Relaxed surfaces of LiFe4N4 (P-4)

Miller indices refer to the conventional cell with roughly a = 5.5 Å, c = 3.2 Å. A slab's termination, or an adsorbate's site, needn't be the most stable one. Unless it was free, the lattice is the bulk crystal's, which may come from another functional.

A (100) slab (8 Fe, 2 Li and 8 N atoms), relaxed in r2SCAN with the first 8 atoms held:
18
Lattice="3.0822 0 0 0 5.4861 0 0 0 24.203" pbc="T T F"
Fe 2.245 1.082 10.584
N 2.352 4.579 10.937
Fe 0.837 3.514 11.473
N 0.73 1.618 11.648
Li 0.001 0 12.555
N 0.73 3.867 13.462
Fe 0.837 1.971 13.638
N 2.352 0.907 14.173
Li 0.732 0.362 7.412
N 0.735 4.07 8.109
N 2.282 1.152 8.603
Fe 0.746 2.38 8.737
Fe 2.273 4.622 9.032
Fe 2.249 4.439 14.506
Fe 2.308 1.101 16.161
N 2.283 4.647 16.411
Fe 0.742 3.585 16.616
N 0.763 1.826 16.893
